Relaxed structures: Pnma InSbS3(001) on P-4m2 InGaSb2(100) [zincblende (110)]

4 cells of InSbS3(001) on 5 of InGaSb2(100), with [010] along [011]; the film is strained by +3.1% and −3.5% in the plane and +0.7% along its normal. The learned potential PET-MAD placed the film on the substrate, for up to three pairs of terminations. DFT then relaxed up to 6 Å on each side of the interface, with the rest of the substrate held and the rest of the film rigid, and the same atoms of each slab alone.

The interface (25 Ga, 49 In, 72 S and 74 Sb atoms), relaxed in r2SCAN+rVV10:
220
Lattice="4.4447 6.3882 0 -13.3339 12.7764 0 0 0 56" pbc="T T F"
Sb -0.003 1.559 7.186
Sb -4.447 7.947 7.186
Sb -0.003 7.947 7.186
Sb -8.892 14.336 7.186
Sb -4.447 14.336 7.186
Ga -2.225 2.757 8.046
Ga -6.67 9.146 8.046
Ga -2.225 9.146 8.046
Ga -11.115 15.534 8.046
Ga -6.67 15.534 8.046
In 0.003 0.08 9.619
In -4.442 6.468 9.619
In 0.003 6.468 9.619
In -8.887 12.856 9.619
In -4.442 12.856 9.619
Sb -2.223 4.736 9.779
Sb 2.222 4.736 9.779
Sb -11.112 11.124 9.779
Sb -6.668 11.124 9.779
Sb -2.223 11.124 9.779
Sb 0 1.708 11.947
Ga -2.222 3.194 11.947
Ga 2.222 3.194 11.947
Sb -4.445 8.096 11.947
Sb 0 8.096 11.947
Ga -6.667 9.582 11.947
Ga -2.222 9.582 11.947
Sb -8.889 14.484 11.947
Sb -4.445 14.484 11.947
Ga -6.667 15.971 11.947
In 0 0 14.169
Sb -2.222 4.681 14.169
Sb 2.222 4.681 14.169
In -4.445 6.388 14.169
In 0 6.388 14.169
Sb -11.112 11.069 14.169
Sb -6.667 11.069 14.169
Sb -2.222 11.069 14.169
In -8.889 12.776 14.169
In -4.445 12.776 14.169
Sb 0 1.708 16.391
Ga -2.222 3.194 16.391
Ga 2.222 3.194 16.391
Sb -4.445 8.096 16.391
Sb 0 8.096 16.391
Ga -6.667 9.582 16.391
Ga -2.222 9.582 16.391
Sb -8.889 14.484 16.391
Sb -4.445 14.484 16.391
Ga -6.667 15.971 16.391
In 0 0 18.614
Sb -2.222 4.681 18.614
Sb 2.222 4.681 18.614
In -4.445 6.388 18.614
In 0 6.388 18.614
Sb -11.112 11.069 18.614
Sb -6.667 11.069 18.614
Sb -2.222 11.069 18.614
In -8.889 12.776 18.614
In -4.445 12.776 18.614
Sb 0 1.708 20.836
Ga -2.222 3.194 20.836
Ga 2.222 3.194 20.836
Sb -4.445 8.096 20.836
Sb 0 8.096 20.836
Ga -6.667 9.582 20.836
Ga -2.222 9.582 20.836
Sb -8.889 14.484 20.836
Sb -4.445 14.484 20.836
Ga -6.667 15.971 20.836
Sb -6.663 11.133 22.951
In 0.006 0.009 23.081
Sb -2.204 4.659 23.05
Sb 2.218 4.684 23.05
In -4.41 6.388 23.057
In -0.008 6.419 23.1
Sb -11.108 11.055 23.081
Sb -2.2 11.069 23.09
In -8.902 12.796 23.059
In -4.415 12.805 23.095
Ga -6.661 9.684 25.127
Ga -2.245 3.145 25.239
Sb -4.419 8.261 25.181
Sb 0.035 1.739 25.323
Sb -8.836 14.509 25.297
Sb -4.386 14.523 25.323
Ga -11.052 16.016 25.286
Sb -0.029 8.12 25.363
Ga -2.188 9.754 25.443
Ga -6.607 16.01 25.351
In -4.625 6.176 26.946
In -8.756 12.317 27.006
In 0.16 5.94 27.116
In -8.873 18.751 27.094
In -4.415 12.561 27.333
Sb -2.318 4.7 27.375
Sb -6.513 10.77 27.487
Sb 2.323 4.314 27.694
Sb -11.042 10.886 27.728
Sb -2.18 10.916 27.877
S -5.698 13.366 29.858
S -0.196 5.449 30.009
S 1.955 8.406 29.97
S -8.185 10.038 30.17
Sb -2.536 4.493 30.509
Sb -6.042 15.642 30.873
Sb -0.427 7.845 31.044
S 1.353 2.094 31.134
S -6.421 6.904 31.107
S -4.209 10.12 31.063
Sb -8.407 12.422 31.074
S 3.5 5.303 31.201
In -6.449 9.302 31.917
In -4.312 12.537 31.884
In -0.967 1.354 31.974
In 1.154 4.488 32.02
S -2.789 7.008 32.522
S -0.565 10.181 32.576
S -10.492 11.785 32.553
S -8.428 14.957 32.577
S -1.425 3.823 32.802
S -6.986 11.786 32.943
S 0.717 6.996 33.036
S -4.959 14.877 33.02
In -5.513 6.294 33.422
In -3.235 9.489 33.362
In -11.064 14.264 33.444
In -8.946 17.457 33.488
S -5.551 8.695 34.236
S -3.361 11.869 34.225
S -0.012 0.683 34.291
S 2.148 3.87 34.331
Sb -1.742 6.253 34.647
Sb -7.166 14.233 34.585
Sb 0.442 9.457 34.753
Sb -9.55 11.108 34.862
S -4.134 5.527 35.487
S -1.911 8.722 35.487
S -9.689 13.513 35.487
S -7.467 16.707 35.487
S -0.238 3.13 36.686
S 1.985 6.324 36.686
S -8.016 7.922 36.686
S -5.793 11.116 36.686
Sb -0.102 0.685 37.466
Sb 2.12 3.88 37.466
Sb -5.658 8.671 37.466
Sb -3.436 11.865 37.466
S -1.612 6.248 37.88
S 0.611 9.442 37.88
S -9.39 11.039 37.88
S -7.168 14.233 37.88
In -1.55 3.877 38.809
In 0.673 7.071 38.809
In -7.105 11.863 38.809
In -4.883 15.057 38.809
S -5.378 6.247 39.224
S -3.156 9.441 39.224
S -10.934 14.232 39.224
S -8.712 17.426 39.224
S -1.121 1.396 39.652
S 1.102 4.59 39.652
S -6.676 9.381 39.652
S -4.454 12.575 39.652
In -2.727 6.958 40.071
In -0.505 10.152 40.071
In -10.505 11.749 40.071
In -8.283 14.943 40.071
S -2.666 4.589 40.999
S -0.443 7.783 40.999
S -8.221 12.574 40.999
S -5.999 15.768 40.999
Sb 1.383 2.16 41.408
Sb 3.606 5.354 41.408
Sb -6.395 6.951 41.408
Sb -4.172 10.145 41.408
S -4.035 7.703 42.195
S -1.813 10.897 42.195
S -11.813 12.494 42.195
S -9.591 15.688 42.195
S -0.151 5.307 43.396
S 2.071 8.501 43.396
S -7.929 10.098 43.396
S -5.707 13.292 43.396
Sb -2.541 4.568 44.16
Sb -0.318 7.762 44.16
Sb -8.097 12.553 44.16
Sb -5.874 15.747 44.16
S 1.293 2.162 44.603
S 3.515 5.356 44.603
S -6.485 6.953 44.603
S -4.263 10.147 44.603
In -0.986 1.351 45.46
In 1.236 4.545 45.46
In -6.542 9.337 45.46
In -4.32 12.531 45.46
S -2.791 7.057 45.885
S -0.569 10.251 45.885
S -10.569 11.848 45.885
S -8.347 15.042 45.885
S -1.5 3.845 46.307
S 0.723 7.039 46.307
S -7.055 11.83 46.307
S -4.833 15.024 46.307
In -5.536 6.318 46.935
In -3.313 9.512 46.935
In -11.092 14.303 46.935
In -8.869 17.498 46.935
S -0.051 0.737 47.748
S 2.172 3.931 47.748
S -5.607 8.723 47.748
S -3.384 11.917 47.748
Sb -1.671 6.295 47.925
Sb 0.551 9.489 47.925
Sb -9.449 11.086 47.925
Sb -7.227 14.28 47.925
S -4.003 5.503 48.856
S -1.781 8.698 48.856
S -9.559 13.489 48.856
S -7.336 16.683 48.856

The strained slab of Pnma InSbS3(001) alone (24 In, 72 S and 24 Sb atoms), relaxed in r2SCAN+rVV10:
120
Lattice="4.4447 6.3882 0 -13.3339 12.7764 0 0 0 32" pbc="T T F"
S -0.248 5.348 6.54
S 1.975 8.542 6.538
S -8.027 10.138 6.54
S -5.806 13.333 6.541
Sb -2.558 4.564 7.484
Sb -0.334 7.759 7.485
Sb -8.115 12.549 7.486
Sb -5.893 15.745 7.485
S 1.353 2.127 7.669
S 3.576 5.322 7.669
S -6.425 6.919 7.669
S -4.202 10.113 7.668
In -0.948 1.336 8.483
In 1.275 4.53 8.484
In -6.503 9.322 8.483
In -4.282 12.515 8.484
S -2.764 6.998 9.125
S -0.542 10.192 9.126
S -10.544 11.789 9.127
S -8.321 14.983 9.126
S -1.446 3.791 9.515
S 0.777 6.983 9.517
S -7.001 11.775 9.516
S -4.78 14.969 9.515
In -5.483 6.311 9.958
In -3.259 9.505 9.957
In -11.039 14.296 9.958
In -8.817 17.49 9.958
S 0.01 0.712 10.815
S 2.232 3.905 10.816
S -5.545 8.697 10.814
S -3.322 11.89 10.815
Sb -1.734 6.282 11.286
Sb 0.488 9.476 11.286
Sb -9.512 11.073 11.287
Sb -7.289 14.267 11.286
S -4.11 5.547 12.041
S -1.888 8.741 12.041
S -9.666 13.532 12.041
S -7.443 16.726 12.041
S -0.214 3.15 13.24
S 2.008 6.344 13.24
S -7.992 7.941 13.24
S -5.77 11.135 13.24
Sb -0.078 0.705 14.021
Sb 2.144 3.899 14.021
Sb -5.634 8.69 14.021
Sb -3.412 11.884 14.021
S -1.588 6.267 14.435
S 0.634 9.461 14.435
S -9.366 11.058 14.435
S -7.144 14.252 14.435
In -1.526 3.897 15.363
In 0.696 7.091 15.363
In -7.082 11.882 15.363
In -4.859 15.076 15.363
S -5.355 6.266 15.778
S -3.132 9.46 15.778
S -10.91 14.251 15.778
S -8.688 17.445 15.778
S -1.097 1.416 16.206
S 1.125 4.61 16.206
S -6.653 9.401 16.206
S -4.431 12.595 16.206
In -2.704 6.977 16.625
In -0.481 10.171 16.625
In -10.482 11.768 16.625
In -8.259 14.962 16.625
S -2.642 4.608 17.553
S -0.42 7.802 17.553
S -8.198 12.594 17.553
S -5.976 15.788 17.553
Sb 1.407 2.18 17.963
Sb 3.629 5.374 17.963
Sb -6.371 6.971 17.963
Sb -4.149 10.165 17.963
S -4.012 7.722 18.75
S -1.789 10.916 18.75
S -11.79 12.513 18.75
S -9.568 15.707 18.75
S -0.128 5.326 19.95
S 2.095 8.521 19.95
S -7.906 10.117 19.95
S -5.684 13.312 19.95
Sb -2.517 4.587 20.714
Sb -0.295 7.782 20.714
Sb -8.073 12.573 20.714
Sb -5.851 15.767 20.714
S 1.317 2.181 21.158
S 3.539 5.375 21.158
S -6.462 6.972 21.158
S -4.239 10.166 21.158
In -0.963 1.371 22.014
In 1.26 4.565 22.014
In -6.519 9.356 22.014
In -4.296 12.55 22.014
S -2.768 7.076 22.439
S -0.545 10.27 22.439
S -10.546 11.867 22.439
S -8.324 15.062 22.439
S -1.476 3.864 22.861
S 0.746 7.058 22.861
S -7.032 11.85 22.861
S -4.81 15.044 22.861
In -5.512 6.338 23.49
In -3.29 9.532 23.49
In -11.068 14.323 23.49
In -8.846 17.517 23.49
S -0.027 0.757 24.303
S 2.195 3.951 24.303
S -5.583 8.742 24.303
S -3.361 11.936 24.303
Sb -1.647 6.314 24.48
Sb 0.575 9.508 24.48
Sb -9.426 11.105 24.48
Sb -7.203 14.299 24.48
S -3.979 5.523 25.411
S -1.757 8.717 25.411
S -9.535 13.508 25.411
S -7.313 16.702 25.411

The interface (25 Ga, 49 In, 72 S and 74 Sb atoms), relaxed in r2SCAN+rVV10:
220
Lattice="4.4447 6.3882 0 -13.3339 12.7764 0 0 0 56" pbc="T T F"
Sb -2.229 4.46 7.313
Sb 2.215 4.46 7.313
Sb -11.119 10.848 7.313
Sb -6.674 10.848 7.313
Sb -2.229 10.848 7.313
In -4.452 5.939 8.064
In -0.007 5.939 8.064
In -8.896 12.327 8.064
In -4.452 12.327 8.064
In -8.896 18.715 8.064
Ga -2.217 3.246 9.695
Ga 2.228 3.246 9.695
Ga -6.662 9.634 9.695
Ga -2.217 9.634 9.695
Ga -6.662 16.023 9.695
Sb 0.003 1.752 9.755
Sb -4.441 8.14 9.755
Sb 0.003 8.14 9.755
Sb -8.886 14.528 9.755
Sb -4.441 14.528 9.755
In 0 0 11.973
Sb -2.222 4.681 11.973
Sb 2.222 4.681 11.973
In -4.445 6.388 11.973
In 0 6.388 11.973
Sb -11.112 11.069 11.973
Sb -6.667 11.069 11.973
Sb -2.222 11.069 11.973
In -8.889 12.776 11.973
In -4.445 12.776 11.973
Sb 0 1.708 14.195
Ga -2.222 3.194 14.195
Ga 2.222 3.194 14.195
Sb -4.445 8.096 14.195
Sb 0 8.096 14.195
Ga -6.667 9.582 14.195
Ga -2.222 9.582 14.195
Sb -8.889 14.484 14.195
Sb -4.445 14.484 14.195
Ga -6.667 15.971 14.195
In 0 0 16.417
Sb -2.222 4.681 16.417
Sb 2.222 4.681 16.417
In -4.445 6.388 16.417
In 0 6.388 16.417
Sb -11.112 11.069 16.417
Sb -6.667 11.069 16.417
Sb -2.222 11.069 16.417
In -8.889 12.776 16.417
In -4.445 12.776 16.417
Sb 0 1.708 18.64
Ga -2.222 3.194 18.64
Ga 2.222 3.194 18.64
Sb -4.445 8.096 18.64
Sb 0 8.096 18.64
Ga -6.667 9.582 18.64
Ga -2.222 9.582 18.64
Sb -8.889 14.484 18.64
Sb -4.445 14.484 18.64
Ga -6.667 15.971 18.64
In 0 0 20.862
Sb -2.222 4.681 20.862
Sb 2.222 4.681 20.862
In -4.445 6.388 20.862
In 0 6.388 20.862
Sb -11.112 11.069 20.862
Sb -6.667 11.069 20.862
Sb -2.222 11.069 20.862
In -8.889 12.776 20.862
In -4.445 12.776 20.862
Ga -2.137 3.173 23.029
Sb -4.367 8.153 23.013
Ga -6.611 9.574 23.029
Ga -2.125 9.591 23.038
Sb 0.071 1.67 23.122
Sb 0.082 8.074 23.133
Sb -8.842 14.48 23.099
Sb -4.387 14.462 23.133
Ga -11.064 15.975 23.07
Ga -6.609 15.96 23.052
Sb -2.08 4.837 25.117
In -4.308 6.511 25.244
Sb -10.971 11.092 25.248
Sb -6.521 11.107 25.201
Sb -2.064 11.203 25.152
Sb 2.315 4.691 25.293
In -13.239 12.75 25.386
In -8.738 12.808 25.363
In 0.163 6.513 25.508
In -4.317 12.847 25.469
Ga -2.168 2.922 26.869
Ga -6.418 9.133 26.934
Ga -1.946 9.269 26.892
Ga -6.465 15.508 27.004
Ga -10.855 15.486 27.067
Sb 0.056 1.719 27.61
Sb -4.11 7.995 27.602
Sb -8.627 14.209 27.805
Sb 0.199 8.073 27.897
Sb -4.202 14.381 27.878
S -3.089 10.416 30.071
S -10.862 15.271 30.087
S -8.586 18.303 30.118
S -5.437 7.073 30.273
Sb 0.177 1.59 30.868
Sb 2.355 4.893 31.1
Sb -5.449 9.56 31.054
Sb -3.297 12.784 31.103
S -3.682 3.975 31.208
S -1.457 7.185 31.185
S -9.184 11.963 31.194
S -7.027 15.143 31.228
In -3.71 6.373 32.037
In -1.563 9.602 32.01
In -11.476 11.184 32.022
In -9.358 14.359 32.061
S -0.021 4.081 32.616
S 2.217 7.243 32.681
S -7.786 8.846 32.663
S -5.634 11.992 32.675
S -11.949 13.662 32.995
S -4.25 8.828 33.05
S -9.856 16.817 33.096
S -2.168 11.956 33.168
In -2.745 3.356 33.511
In -0.481 6.566 33.48
In -8.276 11.355 33.52
In -6.082 14.548 33.518
S -2.777 5.749 34.346
S -0.588 8.943 34.335
S -10.575 10.55 34.348
S -8.355 13.745 34.372
Sb 1.058 3.311 34.724
Sb -4.445 11.31 34.761
Sb 3.21 6.538 34.883
Sb -6.779 8.165 34.874
S -1.367 2.595 35.581
S 0.856 5.789 35.581
S -6.922 10.58 35.581
S -4.7 13.774 35.581
S -3.026 8.183 36.78
S -0.804 11.377 36.78
S -10.805 12.974 36.78
S -8.582 16.168 36.78
Sb -2.891 5.738 37.561
Sb -0.669 8.932 37.561
Sb -10.669 10.529 37.561
Sb -8.447 13.723 37.561
S 1.155 3.315 37.975
S 3.378 6.509 37.975
S -6.623 8.106 37.975
S -4.401 11.3 37.975
In -4.339 8.93 38.903
In -2.116 12.124 38.903
In -12.117 13.721 38.903
In -9.894 16.915 38.903
S -2.611 3.314 39.318
S -0.389 6.508 39.318
S -8.167 11.299 39.318
S -5.945 14.493 39.318
S -3.91 6.449 39.746
S -1.687 9.643 39.746
S -11.688 11.24 39.746
S -9.465 14.434 39.746
In 0.04 4.025 40.165
In 2.262 7.219 40.165
In -7.738 8.816 40.165
In -5.516 12.01 40.165
S 0.101 1.656 41.093
S 2.324 4.85 41.093
S -5.455 9.642 41.093
S -3.232 12.836 41.093
Sb -3.628 4.019 41.503
Sb -1.406 7.213 41.503
Sb -9.184 12.004 41.503
Sb -6.961 15.198 41.503
S -1.268 4.77 42.29
S 0.954 7.964 42.29
S -9.046 9.561 42.29
S -6.824 12.755 42.29
S -5.163 7.165 43.49
S -2.94 10.36 43.49
S -10.718 15.151 43.49
S -8.496 18.345 43.49
Sb 0.226 1.635 44.254
Sb 2.448 4.83 44.254
Sb -5.33 9.621 44.254
Sb -3.107 12.815 44.254
S -3.718 4.02 44.698
S -1.496 7.215 44.698
S -9.274 12.006 44.698
S -7.052 15.2 44.698
In -3.775 6.404 45.554
In -1.553 9.598 45.554
In -11.553 11.195 45.554
In -9.331 14.389 45.554
S -0.024 4.124 45.979
S 2.198 7.318 45.979
S -7.803 8.916 45.979
S -5.58 12.11 45.979
S -4.289 8.898 46.401
S -2.066 12.092 46.401
S -12.067 13.689 46.401
S -9.844 16.883 46.401
In -2.769 3.386 47.03
In -0.547 6.58 47.03
In -8.325 11.371 47.03
In -6.102 14.565 47.03
S -2.84 5.79 47.843
S -0.617 8.984 47.843
S -10.618 10.581 47.843
S -8.396 13.775 47.843
Sb 1.096 3.362 48.02
Sb 3.318 6.556 48.02
Sb -6.682 8.153 48.02
Sb -4.46 11.347 48.02
S -1.236 2.571 48.951
S 0.986 5.765 48.951
S -6.792 10.556 48.951
S -4.57 13.75 48.951
